Relaxed structures: amorphous Ge20Se48Te32

A learned potential made each cell by melting and quenching, and DFT then relaxed it at 0 K.

A cell of the glass, with its volume free (Ge20Se48Te32), relaxed in r2SCAN+rVV10:
100
Lattice="14.8923 0 0 0 14.8923 0 0 0 14.8923" pbc="T T T"
Se 11.887 1.625 0.187
Se 8.919 7.583 0.468
Se 0.119 7.907 0.494
Ge 1.653 11.328 0.49
Ge 9.73 2.388 0.875
Se 2.676 1.291 0.963
Se 3.75 12.348 1.021
Ge 11.085 12.073 1.129
Se 0.24 13.17 1.081
Se 2.9 5.466 1.188
Ge 5.206 6.057 1.257
Se 8.76 11.465 1.313
Se 8.222 0.608 1.391
Se 14.667 3.901 1.547
Se 12.003 9.935 1.705
Ge 9.703 9.361 1.89
Ge 2.295 14.03 1.878
Te 5.392 8.467 2.131
Ge 13.06 2.272 2.166
Se 6.453 4.274 2.178
Te 1.077 9.462 2.243
Ge 1.257 2.317 2.57
Se 9.873 3.982 2.623
Se 11.517 13.77 2.733
Se 14.483 0.737 3.29
Se 12.088 6.782 3.514
Te 11.426 2.642 4.09
Se 8.801 8.988 4.066
Te 5.062 0.523 4.246
Te 6.332 12.919 4.177
Se 2.577 3.135 4.307
Te 0.879 6.195 4.439
Te 2.557 14.173 4.545
Te 14.757 11.991 4.705
Te 10.659 12.353 4.718
Te 10.094 6.913 5.001
Te 13.93 8.1 5.108
Te 4.153 11.549 5.337
Te 4.693 5.341 5.36
Se 8.006 3.719 5.793
Te 3.265 7.734 5.796
Te 0.44 3.876 6.114
Te 5.648 9.32 6.314
Te 1.083 10.086 6.332
Te 12.762 12.907 6.415
Se 9.007 0.368 6.792
Te 8.517 11.384 6.935
Te 6.939 5.735 6.958
Se 11.221 4.246 7.085
Te 0.067 0.726 7.221
Ge 7.596 2.139 7.55
Te 5.092 1.412 7.742
Te 13.507 5.12 7.998
Ge 8.734 13.523 8.417
Se 2.125 14.867 8.503
Te 2.754 3.984 8.629
Se 1.52 6.203 9.034
Se 8.653 9.871 9.003
Ge 10.111 4.322 9.196
Se 9.585 6.625 9.154
Te 13.813 2.162 9.319
Se 10.987 9.741 9.47
Te 5.37 9.762 9.485
Se 2.248 10.698 9.567
Se 8.242 2.934 9.7
Se 0.134 11.785 9.734
Se 10.746 13.68 9.718
Se 6.765 13.48 9.765
Se 5.702 7.247 9.966
Ge 0.959 13.902 10.374
Te 5.186 1.587 10.522
Te 4.313 4.176 10.943
Ge 10.799 11.588 10.931
Se 13.875 0.1 11.019
Te 8.012 7 11.127
Te 11.447 3.554 11.319
Se 13.664 7.351 11.316
Ge 0.892 6.215 11.355
Ge 2.898 11.374 11.772
Ge 7.799 13.346 11.92
Se 2.738 13.743 11.945
Se 5.135 10.665 11.998
Se 2.799 7.168 12.327
Se 8.923 11.323 12.348
Se 8.9 0.505 12.426
Ge 13.048 5.307 12.391
Se 12.67 11.379 12.369
Se 0.293 4.253 12.522
Se 1.269 10.393 13.221
Te 10.696 7.647 13.594
Se 6.114 13.402 13.59
Se 5.524 2.161 13.884
Se 9.031 3.721 13.932
Se 5.949 5.987 13.864
Te 12.076 13.275 13.925
Ge 7.235 0.532 14.115
Se 12.278 5.85 14.566
Ge 6.817 3.961 14.714
Ge 2.343 7.308 14.701
Se 4.129 8.951 14.863

A cell of the glass, with its volume free (Ge20Se48Te32), relaxed in r2SCAN+rVV10:
100
Lattice="14.8254 0 0 0 14.8254 0 0 0 14.8254" pbc="T T T"
Se 10.83 4.993 0.067
Te 1.112 8.751 0.166
Te 11.079 12.447 0.155
Ge 1.062 2.216 0.322
Se 7.367 9.036 0.31
Se 2.859 12.234 0.383
Ge 5.711 7.37 0.675
Te 11.709 1.216 0.811
Te 5.286 12.717 0.989
Se 7.102 5.455 1.098
Se 2.887 1.137 1.384
Se 14.467 3.47 1.719
Se 3.516 4.665 1.688
Se 9.679 0.844 2.462
Se 4.367 8.002 2.553
Ge 1.434 4.597 2.814
Se 11.699 10.459 2.868
Se 5.612 1.721 3.143
Se 0.552 10.848 3.146
Se 13 13.985 3.106
Se 0.57 6.781 3.219
Te 9.455 7.183 3.153
Te 5.866 9.816 3.56
Ge 4.408 3.731 3.716
Ge 13.31 11.751 3.912
Ge 10.762 14.122 3.934
Se 10.912 3.607 4.012
Te 9.49 11.758 4.037
Te 8.391 4.352 4.489
Se 2.757 13.932 4.544
Se 2.202 3.259 4.686
Se 11.473 7.497 4.705
Te 2.338 11.475 4.846
Te 7.416 1.711 4.913
Se 5.733 5.258 4.894
Te 7.781 8.478 5.028
Ge 11.682 5.233 5.502
Ge 0.378 6.319 5.536
Te 7.019 12.705 5.483
Se 13.904 4.397 5.891
Se 10.814 0.232 6.142
Se 14.384 0.968 6.133
Se 3.359 8.482 6.338
Se 13.362 11.85 6.294
Se 14.117 8.227 6.394
Ge 1.693 0.014 6.504
Te 2.824 6.006 6.451
Ge 12.881 14.12 6.866
Te 10.259 11.134 7.336
Te 3.322 1.8 7.468
Se 10.629 4.882 7.663
Te 7.484 11.07 7.678
Te 6.745 3.823 7.995
Te 6.805 6.621 7.989
Se 1.564 13.151 8.166
Te 7.315 0.392 8.432
Te 9.502 6.937 8.561
Ge 2.938 9.057 8.594
Te 4.677 14.443 8.565
Ge 14.476 7.757 8.716
Se 4.293 10.901 9.228
Se 12.649 13.879 9.231
Se 0.607 5.69 9.387
Se 0.806 9.699 9.384
Ge 0.126 14.176 9.795
Se 3.819 7.355 10.03
Se 12.465 7.662 9.969
Te 10.534 10.513 10.04
Se 0.646 1.628 10.275
Se 12.168 3.643 10.272
Ge 6.605 3.422 10.567
Ge 13.428 5.601 10.738
Se 4.221 3.537 10.764
Ge 4.917 9.284 10.874
Te 7.668 1.125 11.072
Te 9.124 12.622 11.149
Se 7.236 9.338 11.298
Se 0.836 12.73 11.561
Te 13.476 2.093 11.831
Se 7.711 5.075 11.904
Te 13.766 11.024 12.04
Se 3.6 0.029 12.479
Te 10.961 14.01 12.585
Ge 3.834 2.378 12.786
Se 1.097 7.631 12.755
Te 10.287 6.678 13.02
Se 4.064 9.954 12.972
Te 14.037 5.948 13.293
Se 1.9 3.611 13.411
Ge 6.397 10.249 13.362
Se 4.586 6.514 13.563
Se 6.731 12.589 13.701
Te 10.36 2.664 13.776
Ge 6.263 4.842 13.793
Te 12.206 8.51 13.922
Se 10.134 10.32 14.128
Se 5.752 2.558 14.158
Se 0.037 0.238 14.268
Ge 2.371 14.426 14.473
Te 14.086 11.096 14.72

A cell of the glass, with its volume free (Ge20Se48Te32), relaxed in r2SCAN+rVV10:
100
Lattice="14.8869 0 0 0 14.8869 0 0 0 14.8869" pbc="T T T"
Se 13.342 14.788 0.219
Se 1.014 9.586 0.454
Te 5.592 1.255 0.742
Ge 6.566 10.307 1.438
Se 6.779 6.674 1.524
Se 3.172 6.84 1.485
Ge 4.918 5.199 1.597
Se 10.426 5.739 1.584
Se 9.499 0.034 1.775
Te 1.298 5.116 1.757
Se 6.302 12.605 1.764
Se 11.209 11.949 1.889
Ge 11.839 14.223 1.928
Se 8.723 9.387 1.964
Ge 9.785 2.384 2.1
Se 2.621 12.462 2.383
Ge 12.611 4.678 2.455
Se 7.564 3.138 2.556
Ge 8.387 5.397 2.724
Ge 1.35 10.489 2.657
Te 1.534 1.419 2.813
Te 13.692 7.123 2.934
Se 5.062 9.491 3.038
Te 0.203 14.002 3.541
Se 14.026 10.816 3.59
Se 4.621 4.038 3.66
Ge 4.787 11.907 3.665
Se 12.689 0.143 3.99
Se 11.653 8.316 4.031
Te 0.628 4.997 4.412
Se 2.207 9.198 4.5
Te 8.221 14.598 4.484
Se 10.282 2.558 4.573
Se 4.533 6.113 4.924
Se 1.943 2.615 5.043
Se 8.352 6.267 4.95
Te 12.045 4.316 5.131
Te 10.08 12.695 5.234
Ge 10.667 6.622 5.349
Te 8.196 10.749 5.438
Ge 0.184 9.905 5.552
Te 14.73 1.193 6.576
Te 5.317 8.735 6.604
Te 2.434 13.177 6.571
Se 6.177 3.124 6.721
Se 14.449 7.887 6.67
Se 7.202 14.418 6.902
Ge 5.247 5.295 7.053
Se 12.141 10.921 7.197
Te 14.8 11.908 7.237
Te 6.437 12.03 7.259
Te 12.386 14.655 7.436
Se 10.595 7.371 7.641
Ge 12.559 8.737 7.846
Se 3.214 9.291 7.945
Se 6.559 7.043 8.055
Te 14.741 3.216 8.411
Se 3.256 5.342 8.353
Se 9.301 2.155 8.909
Ge 6.99 2.686 8.907
Se 3.425 13.361 8.945
Se 9.505 13.271 9.486
Se 11.643 5.001 9.666
Se 6.154 0.657 9.888
Te 7.669 11.637 9.956
Te 12.791 13.839 10.047
Se 0.345 14.511 10.142
Se 13.173 8.63 10.157
Se 6.729 4.558 10.321
Ge 8.49 0.403 10.351
Ge 4.346 4.711 10.362
Te 3.899 9.945 10.363
Te 1.776 12.266 10.515
Ge 1.205 2.87 10.64
Se 3.549 2.554 10.939
Se 0.532 5.155 10.959
Ge 11.703 6.982 11.028
Te 9.286 7.97 11.206
Se 11.916 3.3 11.305
Te 2.432 7.909 11.528
Se 4.23 6.282 12.198
Ge 13.652 4.5 12.43
Te 0.167 1.353 12.536
Te 5.225 13.328 12.515
Se 8.437 0.672 12.651
Se 11.327 12.13 12.766
Se 12.674 6.52 13.149
Te 8.882 11.456 13.313
Se 4.176 11.117 13.367
Te 11 0.603 13.517
Se 8.738 7.287 13.572
Te 6.093 9.487 13.821
Te 3.656 14.863 14.103
Se 14.708 3.37 14.193
Te 4.605 3.586 14.484
Ge 9.601 9.277 14.64
Te 10.727 3.16 14.655
Te 0.017 11.898 14.71
Ge 12.354 11.384 14.788
Se 11.941 9.043 14.87

A cell of the glass, with its volume free (Ge20Se48Te32), relaxed in r2SCAN+rVV10:
100
Lattice="14.9332 0 0 0 14.9332 0 0 0 14.9332" pbc="T T T"
Ge 6.835 12.004 0.043
Ge 1.133 2.494 0.287
Se 11.328 1.172 0.396
Ge 8.493 6.144 0.44
Ge 6.868 0.12 0.586
Ge 12.561 3.205 0.704
Ge 9.605 2.66 1.067
Se 8.121 10.4 1.239
Se 2.454 0.803 1.336
Ge 6.358 8.821 1.345
Se 11.709 9.619 1.535
Se 4.228 9.818 1.479
Se 5.563 13.334 1.583
Se 14.527 3.18 1.973
Te 3.118 5.132 2.016
Se 0.386 7.008 2.089
Ge 11.943 11.894 2.141
Te 5.43 3.484 2.156
Se 8.009 1.421 2.307
Se 11.003 4.138 2.317
Te 0.533 14.315 2.345
Te 0.845 9.555 2.716
Te 8.772 6.338 3.033
Se 10.015 12.837 3.229
Te 6.31 7.476 3.546
Te 2.621 12.144 3.666
Se 13.545 12.279 3.893
Se 12.171 1.043 4.374
Ge 0.216 6.459 4.368
Se 5.969 4.091 4.587
Ge 11.731 13.663 4.628
Te 1.21 0.727 4.719
Se 5.384 0.163 4.847
Se 4.163 10.366 4.854
Ge 2.136 9.169 4.999
Te 12.925 7.689 5.095
Se 14.695 4.29 5.239
Te 7.879 0.322 5.38
Se 2.267 6.874 5.493
Ge 5.06 2.312 5.841
Te 1.441 12.64 6.212
Te 13.856 0.765 6.299
Ge 13.096 5.531 6.549
Se 11.707 3.594 6.635
Se 2.876 2.801 6.707
Se 0.8 10.156 6.723
Te 6.317 8.851 6.935
Se 11.486 13.381 6.986
Te 9.152 12.201 7.053
Te 9.325 3.962 7.288
Se 10.113 7.226 7.549
Te 11.547 9.348 7.719
Se 6.291 2.47 7.915
Te 6.707 6.373 8.01
Te 7.709 14.442 8.026
Se 14.189 6.471 8.459
Ge 4.211 3.421 8.619
Se 4.232 5.822 8.597
Se 3.595 14.254 8.585
Te 0.763 4.521 9.166
Te 6.117 10.412 9.194
Te 1.097 14.125 9.236
Se 3.616 10.924 9.3
Te 2.424 8.675 9.364
Te 9.853 10.851 9.389
Se 9.488 4.222 9.809
Ge 9.974 6.561 9.874
Se 12.963 2.528 10.299
Ge 4.163 0.354 10.617
Te 10.681 13.948 10.576
Se 3.49 2.665 10.732
Se 6.513 14.856 10.93
Te 13.679 10.668 10.982
Se 11.868 7.264 11.13
Se 8.256 7.522 11.25
Te 3.664 7.374 11.464
Te 13.38 13.342 11.522
Te 10.984 1.5 11.64
Se 0.672 4.967 11.645
Te 1.548 12.603 11.909
Te 7.291 2.002 12.199
Ge 14.028 3.279 12.279
Ge 10.141 8.093 12.57
Se 3.256 14.424 12.63
Se 10.095 10.474 12.82
Te 5.666 11.007 12.863
Se 13.847 9.518 13.28
Se 0.075 1.413 13.376
Se 2.393 8.342 13.434
Se 12.59 4.548 13.689
Te 5.378 1.778 14.164
Ge 3.54 10.291 14.172
Se 8.351 13.718 14.233
Se 8.652 3.992 14.256
Ge 11.983 10.557 14.291
Se 6.552 7.19 14.52
Se 1.885 11.924 14.525
Se 2.468 4.377 14.61
Se 10.557 7.147 14.696
Se 12.429 12.812 14.925

A cell of the glass, with its volume free (Ge20Se48Te32), relaxed in r2SCAN+rVV10:
100
Lattice="14.821 0 0 0 14.821 0 0 0 14.821" pbc="T T T"
Se 9.729 3.385 0.334
Se 14.502 10.944 0.4
Se 3.688 4.317 0.511
Ge 6.291 7.979 0.463
Ge 12.433 9.768 0.64
Te 4.337 0.643 0.674
Te 14.418 2.664 1.195
Ge 3.071 6.528 1.165
Se 8.102 9.285 1.26
Te 11.193 6.219 1.782
Se 4.827 11.555 1.789
Te 8.506 5.398 1.889
Se 12.732 13.683 1.883
Ge 1.852 3.786 1.993
Se 4.832 7.68 2.295
Te 6.151 1.488 2.429
Se 1.249 6.021 2.579
Ge 0.234 11.06 2.751
Te 6.894 10.714 3.025
Te 12.033 8.968 3.096
Se 1.648 9.226 3.235
Se 11.502 2.256 3.258
Se 9.132 13.788 3.25
Se 1.727 12.81 3.388
Ge 3.271 10.972 3.509
Ge 11.321 14.686 3.518
Se 2.926 2.636 3.826
Se 13.055 11.24 3.981
Se 5.805 14.397 4.146
Te 5.909 4.495 4.741
Se 14.188 4.518 4.686
Se 8.409 2.195 4.912
Se 4.004 6.153 5.012
Ge 12.855 2.595 5.178
Ge 1.124 2.996 5.308
Se 9.858 5.517 5.361
Te 7.573 6.628 5.438
Se 14.617 1.017 5.467
Ge 9.464 13.093 5.495
Te 4.712 10.446 5.607
Se 9.462 10.749 5.684
Se 11.685 13.996 5.772
Ge 6.8 0.756 5.97
Se 12.75 7.725 6.426
Ge 9.478 3.513 6.599
Te 0.369 10.996 6.799
Se 1.705 7.542 6.86
Se 5.095 1.9 7.097
Ge 3.025 5.587 7.115
Te 3.708 14.419 7.088
Se 11.653 2.793 7.235
Se 7.926 13.843 7.179
Se 1.968 3.478 7.464
Te 2.978 11.412 7.591
Ge 14.465 7.524 8.091
Te 10.831 8.052 8.081
Te 10.411 10.733 8.156
Se 8.156 3.491 8.588
Se 4.843 5.229 8.628
Te 13.757 0.086 8.917
Se 13.817 5.484 9.123
Te 14.493 9.853 9.258
Te 11.038 14.456 9.35
Ge 3.669 14.324 9.704
Se 6.668 8.356 9.84
Te 9.526 4.944 10.148
Te 7.089 0.336 10.162
Ge 4.823 6.927 10.262
Se 1.718 12.992 10.254
Se 5.567 13.109 10.484
Se 3.422 1.689 10.618
Se 2.738 8.042 10.554
Te 11.564 3.058 10.846
Te 14.359 1.354 11.221
Se 11.783 10.788 11.156
Ge 14.197 5.838 11.437
Te 5.724 2.055 11.78
Te 11.381 13.278 11.795
Se 8.069 11.379 11.887
Te 14.198 8.361 12.028
Ge 7.215 9.157 12.028
Se 1.335 4.713 12.199
Te 2.437 11.46 12.16
Se 4.886 5.667 12.312
Ge 2.691 6.622 12.47
Se 12.476 4.605 12.631
Ge 10.021 10.311 12.714
Se 9.212 8.076 12.832
Te 8.687 1.976 13.367
Se 5.316 9.156 13.453
Te 14.742 14.298 13.531
Se 2.434 13.191 14.004
Te 5.922 13.608 14.014
Te 12.345 7.503 14.143
Se 1.091 1.739 14.156
Se 2.14 7.961 14.335
Se 7.137 5.842 14.561
Te 8.391 14.345 14.69
Te 12.258 0.594 14.813
Se 10.737 11.333 14.75

A cell of the glass, with its volume free (Ge20Se48Te32), relaxed in r2SCAN+rVV10:
100
Lattice="14.792 0 0 0 14.792 0 0 0 14.792" pbc="T T T"
Te 2.36 8.695 0.143
Ge 8.486 6.168 0.344
Se 4.348 11.889 0.268
Se 7.862 13.547 0.328
Se 4.263 2.87 0.435
Se 2.354 6.125 0.565
Se 6.148 6.25 0.788
Se 0.4 3.171 1.048
Se 7.37 9.745 1.374
Se 10.919 11.297 1.642
Te 4.903 0.769 1.73
Se 11.774 3.022 1.691
Se 14.519 10.937 1.872
Se 9.949 6.455 2.216
Te 11.064 0.677 2.41
Te 7.817 2.908 2.382
Se 3.304 9.164 2.475
Ge 6.367 5.04 2.831
Ge 8.787 11.076 2.757
Se 0.158 14.439 2.753
Ge 10.026 4.166 2.903
Te 7.646 13.434 2.916
Te 1.197 1.925 3.097
Ge 1.644 10.684 3.294
Ge 12.593 11.081 3.337
Te 13.628 5.224 3.372
Se 2.852 12.767 3.604
Se 4.264 4.357 3.729
Se 0.67 6.914 4.02
Ge 12.984 0 4.09
Se 4.84 11.824 4.443
Se 7.031 6.546 4.568
Se 12.166 9.135 4.632
Se 8.827 10.012 4.88
Se 12.375 12.713 5.077
Se 10.422 3.804 5.213
Ge 4.931 5.858 5.447
Ge 14.362 8.517 5.354
Se 0.994 10.406 5.561
Se 13.678 1.657 5.668
Se 9.019 0.761 5.81
Se 5.484 0.738 5.904
Te 12.004 5.724 5.875
Se 3.32 7.546 5.869
Te 8.364 12.244 6.107
Se 2.255 3.244 6.295
Te 7.251 2.565 6.431
Se 2.161 14.225 6.605
Te 4.145 11.15 6.858
Se 5.068 8.792 6.985
Ge 3.51 1.344 7.056
Se 5.487 4.934 7.588
Ge 12.824 1.089 7.812
Te 14.546 5.226 7.841
Te 13.948 7.889 7.896
Ge 9.796 0.64 8.051
Te 9.544 8.45 8.093
Ge 3.307 4.117 8.237
Te 10.15 5.813 8.186
Se 11.604 13.869 8.204
Te 6.829 11.484 8.293
Se 11.101 2.58 8.621
Se 14.542 12.131 8.584
Ge 1.042 14.144 8.703
Se 14.659 1.331 9.315
Se 3.851 2.033 9.308
Se 1.895 5.569 9.395
Te 7.778 0.117 9.638
Se 2.637 9.635 9.582
Te 11.306 9.767 9.874
Te 9.6 12.005 9.997
Te 7.268 8.053 10.163
Ge 1.325 11.453 10.274
Se 2.576 13.497 10.396
Se 7.63 5.598 10.527
Te 4.66 10.65 11.035
Se 11.526 5.404 11.24
Te 8.789 1.994 11.387
Se 4.358 6.022 11.838
Te 13.299 12.88 11.859
Te 0.68 7.567 12.1
Ge 9.372 5.751 12.178
Se 5.282 0.112 12.302
Se 1.815 3.476 12.343
Se 0.194 10.962 12.28
Te 5.374 8.315 12.518
Se 7.101 10.804 12.528
Te 9.495 12.762 12.721
Te 11.001 0.33 13.016
Te 6.492 2.254 13.044
Ge 2.301 5.732 13.014
Te 12.635 4.957 13.52
Se 9.075 7.744 13.47
Se 8.968 4.145 13.931
Te 13.609 7.407 14.124
Te 1.781 14.551 14.082
Ge 2.058 2.3 14.389
Te 13.068 13.802 14.442
Ge 4.335 14.175 14.395
Ge 6.655 11.496 14.721
